Relaxed structures: TeS2

Biaxial strain was applied to TeS2 in the (100) plane. Positive strain is tensile. The atoms and the rest of the lattice relaxed, so that the only stress is the imposed one.

TeS2 (C2), relaxed in rev-vdW-DF2 (Quantum ESPRESSO) (doubtful: two programs disagree under rev-vdW-DF2):
{"group": "C2", "cell": {"a": 7.718, "b": 3.951, "c": 5.015, "beta": 91.19}, "sites": [["S", "4c", 0.101, 0.6251, 0.6461], ["Te", "2a", 0, 0.0476, 0]]}

TeS2 (C2), relaxed in vdW-DF-cx (VASP) (doubtful: it relaxed to a cell whose proportions differ from the given one's by over 8%):
{"group": "C2", "cell": {"a": 7.444, "b": 3.942, "c": 5.011, "beta": 90.98}, "sites": [["S", "4c", 0.1036, 0.6274, 0.6462], ["Te", "2a", 0, 0.0429, 0]]}

TeS2 (C2), relaxed in r2SCAN+D4 (VASP):
{"group": "C2", "cell": {"a": 8.002, "b": 4.21, "c": 4.901, "beta": 90.25}, "sites": [["S", "4c", 0.0949, 0.3572, 0.3571], ["Te", "2a", 0, 0.9878, 0]]}

TeS2 (C2), +1.2% biaxial strain in the (100) plane, relaxed in r2SCAN+D3(BJ) (VASP) (doubtful: two programs disagree under rev-vdW-DF2):
{"group": "C2", "cell": {"a": 7.773, "b": 4.234, "c": 4.962, "beta": 90.43}, "sites": [["S", "4c", 0.0962, 0.356, 0.3566], ["Te", "2a", 0, 0.9901, 0]]}

TeS2 (C2), +1.2% biaxial strain in the (100) plane, relaxed in rev-vdW-DF2 (Quantum ESPRESSO) (doubtful: two programs disagree under rev-vdW-DF2):
{"group": "C2", "cell": {"a": 7.56, "b": 4.0, "c": 5.075, "beta": 90.83}, "sites": [["S", "4c", 0.1013, 0.6284, 0.6464], ["Te", "2a", 0, 0.0409, 0]]}

TeS2 (C2), +1.2% biaxial strain in the (100) plane, relaxed in r2SCAN+D4 (VASP):
{"group": "C2", "cell": {"a": 7.863, "b": 4.257, "c": 4.959, "beta": 90.44}, "sites": [["S", "4c", 0.0953, 0.3551, 0.3568], ["Te", "2a", 0, 0.992, 0]]}

TeS2 (C2), +2.4% biaxial strain in the (100) plane, relaxed in r2SCAN+D3(BJ) (VASP) (doubtful: two programs disagree under rev-vdW-DF2):
{"group": "C2", "cell": {"a": 7.627, "b": 4.285, "c": 5.021, "beta": 90.65}, "sites": [["S", "4c", 0.0965, 0.354, 0.3563], ["Te", "2a", 0, 0.9941, 0]]}

TeS2 (C2), +2.4% biaxial strain in the (100) plane, relaxed in rev-vdW-DF2 (Quantum ESPRESSO) (doubtful: two programs disagree under rev-vdW-DF2):
{"group": "C2", "cell": {"a": 7.414, "b": 4.047, "c": 5.135, "beta": 90.53}, "sites": [["S", "4c", 0.1016, 0.6314, 0.6466], ["Te", "2a", 0, 0.035, 0]]}

TeS2 (C2), +2.4% biaxial strain in the (100) plane, relaxed in r2SCAN+D4 (VASP):
{"group": "C2", "cell": {"a": 7.716, "b": 4.308, "c": 5.018, "beta": 90.64}, "sites": [["S", "4c", 0.0956, 0.3531, 0.3565], ["Te", "2a", 0, 0.996, 0]]}

TeS2 (C2), +3.6% biaxial strain in the (100) plane, relaxed in r2SCAN+D3(BJ) (VASP) (doubtful: two programs disagree under rev-vdW-DF2):
{"group": "C2", "cell": {"a": 7.484, "b": 4.335, "c": 5.08, "beta": 90.84}, "sites": [["S", "4c", 0.0969, 0.3522, 0.3561], ["Te", "2a", 0, 0.9979, 0]]}

TeS2 (C2), +3.6% biaxial strain in the (100) plane, relaxed in rev-vdW-DF2 (Quantum ESPRESSO) (doubtful: two programs disagree under rev-vdW-DF2):
{"group": "C2", "cell": {"a": 7.281, "b": 4.095, "c": 5.195, "beta": 90.3}, "sites": [["S", "4c", 0.1019, 0.6342, 0.6467], ["Te", "2a", 0, 0.0295, 0]]}

TeS2 (C2), +3.6% biaxial strain in the (100) plane, relaxed in vdW-DF-cx (VASP) (doubtful: it relaxed to a cell whose proportions differ from the given one's by over 8%):
{"group": "C2", "cell": {"a": 7.013, "b": 4.084, "c": 5.192, "beta": 90.1}, "sites": [["S", "4c", 0.1043, 0.3649, 0.3531], ["Te", "2a", 0, 0.9723, 0]]}

TeS2 (C2), +3.6% biaxial strain in the (100) plane, relaxed in r2SCAN+D4 (VASP):
{"group": "C2", "cell": {"a": 7.569, "b": 4.358, "c": 5.077, "beta": 90.82}, "sites": [["S", "4c", 0.0961, 0.3512, 0.3563], ["Te", "2a", 0, 0.9998, 0]]}

TeS2 (C2), +3.6% biaxial strain in the (100) plane, other dimensions held, relaxed in r2SCAN+D3(BJ) (VASP) (doubtful: two programs disagree under rev-vdW-DF2):
{"group": "C2", "cell": {"a": 7.92, "b": 4.335, "c": 5.079, "beta": 90.17}, "sites": [["S", "4c", 0.0929, 0.3505, 0.3563], ["Te", "2a", 0, 0.0011, 0]]}

TeS2 (C2), +3.6% biaxial strain in the (100) plane, other dimensions held, relaxed in rev-vdW-DF2 (Quantum ESPRESSO) (doubtful: two programs disagree under rev-vdW-DF2):
{"group": "C2", "cell": {"a": 7.718, "b": 4.095, "c": 5.196, "beta": 91.22}, "sites": [["S", "4c", 0.0971, 0.6361, 0.6468], ["Te", "2a", 0, 0.0255, 0]]}

TeS2 (C2), +3.6% biaxial strain in the (100) plane, other dimensions held, relaxed in r2SCAN+D4 (VASP):
{"group": "C2", "cell": {"a": 8.012, "b": 4.358, "c": 5.076, "beta": 90.17}, "sites": [["S", "4c", 0.092, 0.3497, 0.3565], ["Te", "2a", 0, 0.0028, 0]]}
